Relaxed structures: Pna21 ZnGeN2(100) on F-43m SiC(111)B

2 cells of ZnGeN2(100) on 8 of SiC(111)B, with [010] along [10-1]; the film is strained by +2.8% and −4.2% in the plane and +1.0% along its normal. The learned potential PET-MAD placed the film on the substrate, for up to three pairs of terminations. DFT then relaxed up to 6 Å on each side of the interface, with the rest of the substrate held and the rest of the film rigid, and the same atoms of each slab alone.

The interface (72 C, 28 Ge, 56 N, 72 Si and 28 Zn atoms), relaxed in r2SCAN+rVV10:
256
Lattice="6.1523 0 0 0 10.6561 0 0 0 53.76" pbc="T T F"
Si 0.001 0.042 6.731
Si 1.499 2.637 6.729
Si 4.652 2.639 6.73
Si 3.078 5.37 6.731
Si 1.576 7.967 6.73
Si 4.576 7.965 6.729
C 1.515 0.898 7.013
C 4.641 0.9 7.016
C 0.001 3.517 7.015
C 3.075 3.548 6.972
C 1.565 6.228 7.016
C 4.591 6.226 7.013
C 3.077 8.845 7.015
C 6.151 8.876 6.972
Si 1.546 0.883 8.895
Si 4.609 0.883 8.896
Si 0 3.559 8.895
Si 1.532 6.211 8.896
Si 4.622 6.211 8.895
Si 3.077 8.887 8.895
Si 3.076 3.551 8.981
Si 0 8.879 8.981
C 3.077 1.772 9.531
C 1.535 4.441 9.531
C 4.616 4.441 9.531
C 0.001 7.1 9.531
C 1.54 9.769 9.531
C 4.612 9.769 9.531
C 0.001 1.776 9.55
C 3.077 7.104 9.55
Si 0 1.776 11.429
Si 3.076 1.776 11.429
Si 1.538 4.44 11.429
Si 4.614 4.44 11.429
Si 0 7.104 11.429
Si 3.076 7.104 11.429
Si 1.538 9.768 11.429
Si 4.614 9.768 11.429
C 0 0 12.057
C 3.076 0 12.057
C 1.538 2.664 12.057
C 4.614 2.664 12.057
C 0 5.328 12.057
C 3.076 5.328 12.057
C 1.538 7.992 12.057
C 4.614 7.992 12.057
Si 0 0 13.941
Si 3.076 0 13.941
Si 1.538 2.664 13.941
Si 4.614 2.664 13.941
Si 0 5.328 13.941
Si 3.076 5.328 13.941
Si 1.538 7.992 13.941
Si 4.614 7.992 13.941
C 1.538 0.888 14.569
C 4.614 0.888 14.569
C 0 3.552 14.569
C 3.076 3.552 14.569
C 1.538 6.216 14.569
C 4.614 6.216 14.569
C 0 8.88 14.569
C 3.076 8.88 14.569
Si 1.538 0.888 16.453
Si 4.614 0.888 16.453
Si 0 3.552 16.453
Si 3.076 3.552 16.453
Si 1.538 6.216 16.453
Si 4.614 6.216 16.453
Si 0 8.88 16.453
Si 3.076 8.88 16.453
C 0 1.776 17.081
C 3.076 1.776 17.081
C 1.538 4.44 17.081
C 4.614 4.44 17.081
C 0 7.104 17.081
C 3.076 7.104 17.081
C 1.538 9.768 17.081
C 4.614 9.768 17.081
Si 0 1.776 18.964
Si 3.076 1.776 18.964
Si 1.538 4.44 18.964
Si 4.614 4.44 18.964
Si 0 7.104 18.964
Si 3.076 7.104 18.964
Si 1.538 9.768 18.964
Si 4.614 9.768 18.964
C 0 0 19.592
C 3.076 0 19.592
C 1.538 2.664 19.592
C 4.614 2.664 19.592
C 0 5.328 19.592
C 3.076 5.328 19.592
C 1.538 7.992 19.592
C 4.614 7.992 19.592
Si 0 0 21.476
Si 3.076 0 21.476
Si 1.538 2.664 21.476
Si 4.614 2.664 21.476
Si 0 5.328 21.476
Si 3.076 5.328 21.476
Si 1.538 7.992 21.476
Si 4.614 7.992 21.476
C 1.538 0.888 22.104
C 4.614 0.888 22.104
C 0 3.552 22.104
C 3.076 3.552 22.104
C 1.538 6.216 22.104
C 4.614 6.216 22.104
C 0 8.88 22.104
C 3.076 8.88 22.104
Si 1.539 0.895 23.99
Si 4.614 0.89 23.979
Si 3.084 3.545 23.996
Si 6.147 3.556 24.006
Si 1.563 6.217 23.974
Si 4.586 6.205 23.984
Si 3.075 8.876 24.005
Si 6.151 8.894 23.983
C 6.149 7.09 24.503
C 3.084 1.756 24.628
C 6.145 1.76 24.629
C 4.601 4.444 24.631
C 1.555 4.454 24.606
C 1.545 9.787 24.618
C 4.605 9.783 24.618
C 3.074 7.112 24.703
Si 6.146 6.984 26.308
Si 3.136 1.771 26.526
Si 6.093 1.763 26.532
Si 4.628 4.415 26.548
Si 1.539 4.488 26.484
Si 1.535 9.782 26.5
Si 4.61 9.776 26.5
Si 3.071 7.129 26.684
C 1.542 2.671 26.959
C 0.002 5.317 27.085
C 1.421 8.015 27.066
C 4.714 8.008 27.078
C 4.612 2.674 27.162
C 3.093 5.323 27.24
C 6.146 10.598 27.178
C 3.077 10.619 27.251
Si 6.14 8.331 28.215
Si 1.527 2.73 28.698
Zn 6.108 5.428 29.148
Ge 3.037 0.011 29.345
Zn 4.635 2.826 29.313
Ge 3.082 5.406 29.265
Zn 6.134 0.084 29.354
N 2.838 1.89 29.634
N 0.256 2.034 29.659
N 1.626 4.233 29.746
N 0.01 7.474 29.662
N 2.949 7.137 29.757
N 4.531 4.733 30.268
N 1.614 9.864 30.282
N 4.49 10.099 30.41
Ge 1.565 7.979 30.478
Zn 4.484 8.031 30.531
Ge 1.569 2.568 30.89
Ge 4.58 5.26 32.107
Ge 4.567 0.006 32.229
N 1.437 7.4 32.247
Zn 1.519 10.53 32.225
N 4.653 1.829 32.353
Zn 1.495 5.44 32.45
N 4.654 7.128 32.353
N 1.483 1.943 32.513
N 6.029 4.484 33.01
N 6.011 9.823 33.071
Ge 6.042 2.601 33.188
N 3.145 4.689 33.226
Zn 3.08 7.968 33.238
Ge 6.083 7.956 33.159
Zn 3.161 2.657 33.295
N 3.143 10 33.272
N 0.043 2.01 34.914
N 0.043 7.338 34.914
Ge 3.04 5.271 35.048
Zn 6.115 5.282 34.994
Ge 3.04 10.599 35.048
Zn 6.115 10.61 34.994
N 2.958 1.82 35.087
N 2.958 7.148 35.087
Ge 1.5 2.608 35.901
N 1.58 4.485 35.86
Ge 1.5 7.936 35.901
N 1.58 9.813 35.86
Zn 4.577 2.615 35.954
N 4.499 4.675 36.035
Zn 4.577 7.943 35.954
N 4.499 10.003 36.035
N 1.422 2.011 37.66
Zn 1.502 5.28 37.741
N 1.422 7.339 37.66
Zn 1.502 10.608 37.741
N 4.656 1.821 37.834
Ge 4.577 5.271 37.795
N 4.656 7.149 37.834
Ge 4.577 10.6 37.795
Ge 6.116 2.607 38.646
N 6.036 4.484 38.608
Ge 6.116 7.935 38.646
N 6.036 9.812 38.608
Zn 3.038 2.618 38.701
Zn 3.038 7.946 38.701
N 3.12 4.674 38.781
N 3.12 10.002 38.781
N 0.043 2.01 40.406
N 0.043 7.338 40.406
Ge 3.04 5.271 40.541
Zn 6.115 5.282 40.486
Ge 3.04 10.599 40.541
Zn 6.115 10.61 40.486
N 2.958 1.82 40.58
N 2.958 7.148 40.58
Ge 1.5 2.608 41.393
Zn 4.577 2.615 41.446
N 1.58 4.485 41.352
Ge 1.5 7.936 41.393
Zn 4.577 7.943 41.446
N 1.58 9.813 41.352
N 4.499 4.675 41.528
N 4.499 10.003 41.528
N 1.423 2.003 43.156
Zn 1.505 5.274 43.246
N 1.423 7.331 43.156
Zn 1.505 10.602 43.246
N 4.638 1.808 43.324
Ge 4.564 5.249 43.3
N 4.638 7.136 43.324
Ge 4.564 10.578 43.3
Ge 6.095 2.622 44.08
Zn 3.05 2.655 44.143
N 6.039 4.479 44.084
Ge 6.095 7.95 44.08
Zn 3.05 7.983 44.143
N 6.039 9.807 44.084
N 3.104 4.695 44.289
N 3.104 10.023 44.289
N 0.04 1.992 45.885
N 0.04 7.321 45.885
Ge 3.134 5.231 46.142
Zn 6.091 5.292 46.085
Ge 3.134 10.559 46.142
Zn 6.091 10.62 46.085
N 3.024 1.797 46.18
N 3.024 7.125 46.18
Ge 1.551 2.745 46.525
Ge 1.551 8.073 46.525
Zn 4.598 2.841 46.742
Zn 4.598 8.168 46.742
N 1.581 4.474 46.783
N 1.581 9.802 46.783
N 4.553 4.686 47.047
N 4.553 10.014 47.047

The strained slab of Pna21 ZnGeN2(100) alone (28 Ge, 56 N and 28 Zn atoms), relaxed in r2SCAN+rVV10:
112
Lattice="6.1523 0 0 0 10.6561 0 0 0 30.72" pbc="T T F"
N 6.134 2.015 6.527
N 6.134 7.343 6.527
Zn 6.085 0.162 6.839
N 2.962 1.804 6.809
Zn 6.085 5.49 6.839
N 2.962 7.132 6.809
Ge 2.985 0.072 7.038
Ge 2.985 5.4 7.038
Ge 1.404 2.562 7.432
N 1.514 4.456 7.425
Ge 1.404 7.89 7.432
N 1.514 9.784 7.425
Zn 4.6 2.625 7.494
Zn 4.6 7.953 7.494
N 4.492 4.646 7.704
N 4.492 9.974 7.704
N 1.434 2.03 9.294
N 1.434 7.359 9.294
Zn 1.485 5.321 9.434
Zn 1.485 10.649 9.434
N 4.652 1.815 9.501
Ge 4.591 5.289 9.495
N 4.652 7.143 9.501
Ge 4.591 10.617 9.495
Zn 3.034 2.615 10.329
Ge 6.128 2.591 10.277
N 6.049 4.475 10.255
Zn 3.034 7.943 10.329
Ge 6.128 7.919 10.277
N 6.048 9.803 10.255
N 3.113 4.672 10.423
N 3.113 10 10.423
N 0.042 2.012 12.052
Zn 6.113 5.284 12.132
N 0.042 7.34 12.052
Zn 6.113 10.612 12.132
N 2.957 1.822 12.225
Ge 3.038 5.273 12.186
N 2.957 7.151 12.225
Ge 3.038 10.601 12.186
Ge 1.499 2.61 13.039
N 1.579 4.487 12.998
Ge 1.499 7.938 13.039
N 1.579 9.815 12.998
Zn 4.575 2.617 13.092
Zn 4.575 7.945 13.092
N 4.497 4.678 13.173
N 4.497 10.006 13.173
N 1.42 2.014 14.798
N 1.42 7.342 14.798
Zn 1.5 5.282 14.879
Ge 4.575 5.274 14.933
Zn 1.5 10.61 14.879
Ge 4.575 10.602 14.933
N 4.654 1.824 14.972
N 4.654 7.152 14.972
N 6.034 4.486 15.746
N 6.034 9.814 15.746
Zn 3.037 2.62 15.839
Ge 6.114 2.61 15.785
Zn 3.037 7.948 15.839
Ge 6.114 7.938 15.785
N 3.118 4.677 15.919
N 3.118 10.005 15.919
N 0.042 2.012 17.544
N 0.042 7.34 17.544
Zn 6.113 5.284 17.625
Zn 6.113 10.612 17.625
N 2.957 1.822 17.718
Ge 3.038 5.273 17.679
N 2.957 7.151 17.718
Ge 3.038 10.601 17.679
Ge 1.499 2.61 18.531
N 1.579 4.487 18.491
Ge 1.499 7.938 18.531
N 1.579 9.815 18.491
Zn 4.575 2.617 18.584
Zn 4.575 7.945 18.584
N 4.497 4.678 18.666
N 4.497 10.006 18.666
N 1.421 2.005 20.294
N 1.421 7.334 20.294
Zn 1.503 5.276 20.384
Ge 4.563 5.252 20.438
Zn 1.503 10.604 20.384
Ge 4.563 10.58 20.438
N 4.637 1.81 20.462
N 4.637 7.138 20.462
Ge 6.093 2.624 21.218
N 6.038 4.481 21.222
Ge 6.093 7.952 21.218
N 6.038 9.809 21.222
Zn 3.048 2.657 21.281
Zn 3.048 7.985 21.281
N 3.102 4.697 21.427
N 3.102 10.025 21.427
N 0.038 1.995 23.023
N 0.038 7.323 23.023
Zn 6.09 5.295 23.223
Zn 6.09 10.623 23.223
N 3.022 1.8 23.318
Ge 3.133 5.233 23.28
N 3.022 7.128 23.318
Ge 3.133 10.561 23.28
Ge 1.549 2.748 23.663
Ge 1.549 8.076 23.663
Zn 4.596 2.843 23.88
N 1.579 4.476 23.921
Zn 4.596 8.171 23.88
N 1.579 9.804 23.921
N 4.551 4.688 24.185
N 4.551 10.016 24.185

The interface (72 C, 28 Ge, 56 N, 72 Si and 28 Zn atoms), relaxed in r2SCAN+rVV10:
256
Lattice="6.1523 0 0 0 10.6561 0 0 0 56" pbc="T T F"
C 3.077 1.777 7.604
C 0.001 7.105 7.604
Si 0.002 3.551 8.247
Si 3.078 8.879 8.247
Si 1.597 0.923 8.496
Si 4.556 0.923 8.497
Si 3.076 3.485 8.494
Si 1.48 6.251 8.497
Si 4.673 6.251 8.496
Si 0 8.813 8.494
C 4.629 4.432 8.949
C 1.552 9.76 8.949
C 0 1.791 8.954
C 1.525 4.432 8.952
C 3.077 7.119 8.954
C 4.601 9.76 8.952
C 3.077 1.776 9.309
C 0.001 7.104 9.309
Si 0 1.783 10.927
Si 1.532 4.436 10.927
Si 4.619 4.436 10.925
Si 3.076 7.111 10.927
Si 1.543 9.764 10.925
Si 4.608 9.764 10.927
Si 3.076 1.774 11.085
Si 0 7.102 11.085
C 6.152 0 11.532
C 3.075 5.328 11.532
C 1.521 2.672 11.578
C 4.63 2.673 11.579
C 6.151 5.307 11.579
C 1.554 8.001 11.579
C 4.597 8.001 11.578
C 3.075 10.636 11.579
Si 0 0 13.467
Si 3.076 0 13.467
Si 1.538 2.664 13.467
Si 4.614 2.664 13.467
Si 0 5.328 13.467
Si 3.076 5.328 13.467
Si 1.538 7.992 13.467
Si 4.614 7.992 13.467
C 1.538 0.888 14.095
C 4.614 0.888 14.095
C 0 3.552 14.095
C 3.076 3.552 14.095
C 1.538 6.216 14.095
C 4.614 6.216 14.095
C 0 8.88 14.095
C 3.076 8.88 14.095
Si 1.538 0.888 15.978
Si 4.614 0.888 15.978
Si 0 3.552 15.978
Si 3.076 3.552 15.978
Si 1.538 6.216 15.978
Si 4.614 6.216 15.978
Si 0 8.88 15.978
Si 3.076 8.88 15.978
C 0 1.776 16.606
C 3.076 1.776 16.606
C 1.538 4.44 16.606
C 4.614 4.44 16.606
C 0 7.104 16.606
C 3.076 7.104 16.606
C 1.538 9.768 16.606
C 4.614 9.768 16.606
Si 0 1.776 18.49
Si 3.076 1.776 18.49
Si 1.538 4.44 18.49
Si 4.614 4.44 18.49
Si 0 7.104 18.49
Si 3.076 7.104 18.49
Si 1.538 9.768 18.49
Si 4.614 9.768 18.49
C 0 0 19.118
C 3.076 0 19.118
C 1.538 2.664 19.118
C 4.614 2.664 19.118
C 0 5.328 19.118
C 3.076 5.328 19.118
C 1.538 7.992 19.118
C 4.614 7.992 19.118
Si 0 0 21.002
Si 3.076 0 21.002
Si 1.538 2.664 21.002
Si 4.614 2.664 21.002
Si 0 5.328 21.002
Si 3.076 5.328 21.002
Si 1.538 7.992 21.002
Si 4.614 7.992 21.002
C 1.538 0.888 21.63
C 4.614 0.888 21.63
C 0 3.552 21.63
C 3.076 3.552 21.63
C 1.538 6.216 21.63
C 4.614 6.216 21.63
C 0 8.88 21.63
C 3.076 8.88 21.63
Si 1.538 0.888 23.513
Si 4.614 0.888 23.513
Si 0 3.552 23.513
Si 3.076 3.552 23.513
Si 1.538 6.216 23.513
Si 4.614 6.216 23.513
Si 0 8.88 23.513
Si 3.076 8.88 23.513
C 1.534 4.439 24.135
C 4.611 4.432 24.115
C 3.088 7.106 24.143
C 6.146 7.108 24.141
C 1.536 9.765 24.123
C 4.614 9.762 24.138
C 0.01 1.776 24.156
C 3.071 1.782 24.151
Si 1.528 4.421 26.026
Si 4.603 4.413 25.982
Si 3.11 7.1 26.031
Si 6.139 7.112 26.033
Si 1.529 9.754 25.996
Si 4.623 9.758 26.026
Si 0.044 1.779 26.065
Si 3.053 1.81 26.06
C 4.632 2.645 26.644
C 3.082 5.302 26.599
C 6.11 5.316 26.587
C 1.555 7.975 26.603
C 0.002 10.628 26.644
C 3.067 10.647 26.591
C 4.635 8.012 26.746
C 1.549 2.709 26.767
Si 3.02 0.133 28.411
Si 6.079 5.364 28.431
Si 4.736 2.653 28.512
Si 3.042 5.287 28.451
Si 1.586 7.867 28.456
Si 0.059 10.622 28.527
Si 4.601 8.059 28.761
Si 1.546 2.737 29.038
C 1.494 6.092 29.023
C 4.612 0.796 29.131
C 1.519 0.871 29.122
C 4.525 6.2 29.147
C 3.322 3.578 29.276
C 0.261 8.856 29.292
N 1.057 3.374 30.722
N 3.822 3.79 30.77
N 0.792 8.919 30.769
Zn 1.097 5.505 30.934
Zn 1.135 0.28 31.042
Ge 4.206 0.261 31
Ge 4.158 5.699 30.989
N 3.963 9.043 30.967
Zn 5.583 2.906 31.733
Ge 2.42 8.282 31.651
Ge 2.49 2.905 31.809
N 2.673 6.418 31.807
N 2.777 1.07 31.865
Zn 5.507 8.232 31.938
N 5.626 0.87 32.002
N 5.624 6.15 31.986
N 2.462 3.549 33.546
N 2.387 8.849 33.47
Zn 2.55 5.605 33.647
Zn 2.566 0.219 33.67
Ge 5.636 0.262 33.739
N 5.682 3.685 33.675
Ge 5.633 5.564 33.732
N 5.653 9.043 33.782
N 0.953 1.046 34.527
Ge 0.999 2.917 34.532
N 0.932 6.367 34.528
Ge 0.982 8.245 34.536
Zn 4.075 2.902 34.596
Zn 4.012 8.242 34.573
N 4.171 0.862 34.7
N 4.168 6.183 34.687
N 1.079 3.512 36.302
N 1.079 8.84 36.302
Zn 0.998 0.24 36.382
Ge 4.075 0.251 36.437
Zn 0.998 5.568 36.382
Ge 4.075 5.579 36.437
N 3.994 3.702 36.475
N 3.994 9.03 36.475
N 2.616 1.037 37.248
N 2.616 6.365 37.248
Ge 2.536 2.914 37.289
Zn 5.612 2.907 37.342
Ge 2.536 8.242 37.289
Zn 5.612 8.235 37.342
N 5.535 0.847 37.423
N 5.535 6.175 37.423
N 2.458 3.511 39.048
N 2.458 8.839 39.048
Zn 2.537 0.242 39.129
Zn 2.537 5.57 39.129
Ge 5.613 0.25 39.183
N 5.691 3.701 39.222
Ge 5.613 5.579 39.183
N 5.691 9.029 39.222
N 0.919 1.038 39.996
Ge 0.999 2.915 40.035
N 0.919 6.366 39.996
Ge 0.999 8.243 40.035
Zn 4.074 2.904 40.09
Zn 4.074 8.232 40.09
N 4.156 0.847 40.169
N 4.156 6.175 40.169
N 1.079 3.512 41.794
N 1.079 8.84 41.794
Zn 0.998 0.24 41.875
Ge 4.075 0.251 41.929
Zn 0.998 5.568 41.875
Ge 4.075 5.579 41.929
N 3.994 3.702 41.968
N 3.994 9.03 41.968
N 2.616 1.037 42.741
N 2.616 6.365 42.741
Ge 2.536 2.914 42.781
Zn 5.612 2.907 42.834
Ge 2.536 8.242 42.781
Zn 5.612 8.235 42.834
N 5.535 0.847 42.916
N 5.535 6.175 42.916
N 2.459 3.519 44.545
N 2.459 8.847 44.545
Zn 2.541 0.248 44.634
Zn 2.541 5.576 44.634
Ge 5.6 0.272 44.688
N 5.674 3.714 44.712
Ge 5.6 5.601 44.688
N 5.674 9.042 44.712
N 0.923 1.043 45.472
Ge 0.978 2.9 45.468
Zn 4.085 2.867 45.532
N 0.923 6.371 45.472
Ge 0.978 8.228 45.468
Zn 4.085 8.195 45.532
N 4.139 0.827 45.677
N 4.139 6.155 45.677
N 1.075 3.529 47.273
N 1.075 8.857 47.273
Zn 0.975 0.23 47.473
Ge 4.17 0.291 47.53
Zn 0.975 5.558 47.473
Ge 4.17 5.619 47.53
N 4.06 3.724 47.568
N 4.06 9.052 47.568
Ge 2.586 2.776 47.913
Ge 2.586 8.104 47.913
Zn 5.634 2.681 48.13
Zn 5.634 8.009 48.13
N 2.616 1.048 48.171
N 2.616 6.376 48.171
N 5.588 0.836 48.435
N 5.588 6.164 48.435
